Relaxed structures: Ca2Co4Ge3P

One point defect at a time was put into Ca2Co4Ge3P: Ge-on-P antisite; Co vacancy (next to 4 Ge). The perfect cell has 40 atoms. Its lattice was held, and the atoms relaxed.

Ca2Co4Ge3P (P4mm), spin-polarized, relaxed in PBEsol:
{"group": "P4mm", "cell": {"a": 3.872, "c": 10.074}, "sites": [["Ca", "1a", 0, 0, 0.5051], ["Ca", "1b", 0.5, 0.5, 0.0002], ["Co", "2c", 0, 0.5, 0.2509], ["Co", "2c", 0, 0.5, 0.766], ["Ge", "1a", 0, 0, 0.1287], ["Ge", "1b", 0.5, 0.5, 0.3737], ["Ge", "1b", 0.5, 0.5, 0.6376], ["P", "1a", 0, 0, 0.8694]]}

A neutral Ge-on-P antisite in Ca2Co4Ge3P (P4mm), 40-atom cell, spin-polarized, relaxed in r2SCAN:
{"group": "I4mm", "cell": {"a": 7.841, "c": 20.17}, "sites": [["Ca", "2a", 0, 0, 0.4964], ["Ca", "2a", 0, 0, 0.997], ["Ca", "4b", 0, 0.5, 0.4972], ["Ca", "8c", 0.2476, 0.2476, 0.7497], ["Co", "8d", 0, 0.2488, 0.8677], ["Co", "8d", 0, 0.2504, 0.1238], ["Co", "8d", 0, 0.2505, 0.6237], ["Co", "8d", 0, 0.2597, 0.3698], ["Ge", "2a", 0, 0, 0.1835], ["Ge", "2a", 0, 0, 0.3149], ["Ge", "2a", 0, 0, 0.6829], ["Ge", "4b", 0, 0.5, 0.1839], ["Ge", "8c", 0.2497, 0.2497, 0.93], ["Ge", "8c", 0.2498, 0.2498, 0.0635], ["P", "2a", 0, 0, 0.818], ["P", "4b", 0, 0.5, 0.3175]]}

A neutral Ge-on-P antisite in Ca2Co4Ge3P (P4mm), 40-atom cell, spin-polarized, relaxed in PBEsol:
{"group": "I4mm", "cell": {"a": 7.744, "c": 20.149}, "sites": [["Ca", "2a", 0, 0, 0.4969], ["Ca", "2a", 0, 0, 0.9979], ["Ca", "4b", 0, 0.5, 0.498], ["Ca", "8c", 0.2478, 0.2478, 0.7493], ["Co", "8d", 0, 0.2491, 0.8672], ["Co", "8d", 0, 0.2504, 0.6242], ["Co", "8d", 0, 0.251, 0.1239], ["Co", "8d", 0, 0.2597, 0.3695], ["Ge", "2a", 0, 0, 0.184], ["Ge", "2a", 0, 0, 0.3129], ["Ge", "2a", 0, 0, 0.6847], ["Ge", "4b", 0, 0.5, 0.1855], ["Ge", "8c", 0.2494, 0.2494, 0.9319], ["Ge", "8c", 0.2499, 0.2499, 0.5629], ["P", "2a", 0, 0, 0.8152], ["P", "4b", 0, 0.5, 0.3144]]}

A neutral Co vacancy (next to 4 Ge) in Ca2Co4Ge3P (P4mm), 40-atom cell, spin-polarized, relaxed in r2SCAN:
{"group": "Imm2", "cell": {"a": 7.841, "b": 7.841, "c": 20.17}, "sites": [["Ca", "4c", 0.2437, 0, 0.2479], ["Ca", "4c", 0.2479, 0.5, 0.2478], ["Ca", "4d", 0, 0.2401, 0.9986], ["Ca", "4d", 0, 0.2555, 0.4996], ["Co", "2a", 0, 0, 0.1191], ["Co", "2a", 0, 0, 0.3761], ["Co", "2a", 0, 0, 0.6171], ["Co", "2a", 0, 0, 0.8715], ["Co", "2b", 0, 0.5, 0.116], ["Co", "2b", 0, 0.5, 0.6194], ["Co", "2b", 0, 0.5, 0.8748], ["Co", "8e", 0.2428, 0.2589, 0.8738], ["Co", "8e", 0.2499, 0.2483, 0.6179], ["Ge", "4c", 0.2326, 0.5, 0.4207], ["Ge", "4c", 0.2471, 0.5, 0.9371], ["Ge", "4d", 0, 0.2487, 0.6802], ["Ge", "4d", 0, 0.253, 0.1798], ["Ge", "4d", 0, 0.2545, 0.8116], ["Ge", "4d", 0, 0.2626, 0.3233], ["P", "4c", 0.2492, 0.5, 0.5703], ["P", "4c", 0.2495, 0, 0.5668]]}

A neutral Co vacancy (next to 4 Ge) in Ca2Co4Ge3P (P4mm), 40-atom cell, spin-polarized, relaxed in PBEsol:
{"group": "Imm2", "cell": {"a": 7.744, "b": 7.744, "c": 20.149}, "sites": [["Ca", "4c", 0.2427, 0, 0.2493], ["Ca", "4c", 0.2487, 0.5, 0.2482], ["Ca", "4d", 0, 0.24, 0.998], ["Ca", "4d", 0, 0.254, 0.4995], ["Co", "2a", 0, 0, 0.1181], ["Co", "2a", 0, 0, 0.3758], ["Co", "2a", 0, 0, 0.617], ["Co", "2a", 0, 0, 0.8725], ["Co", "2b", 0, 0.5, 0.116], ["Co", "2b", 0, 0.5, 0.6181], ["Co", "2b", 0, 0.5, 0.875], ["Co", "8e", 0.2418, 0.2597, 0.8743], ["Co", "8e", 0.2495, 0.2505, 0.1173], ["Ge", "4c", 0.2288, 0.5, 0.4223], ["Ge", "4c", 0.2477, 0.5, 0.9386], ["Ge", "4d", 0, 0.25, 0.6815], ["Ge", "4d", 0, 0.2527, 0.1821], ["Ge", "4d", 0, 0.2536, 0.8108], ["Ge", "4d", 0, 0.2686, 0.3236], ["P", "4c", 0.2493, 0.5, 0.5661], ["P", "4c", 0.2499, 0, 0.5647]]}
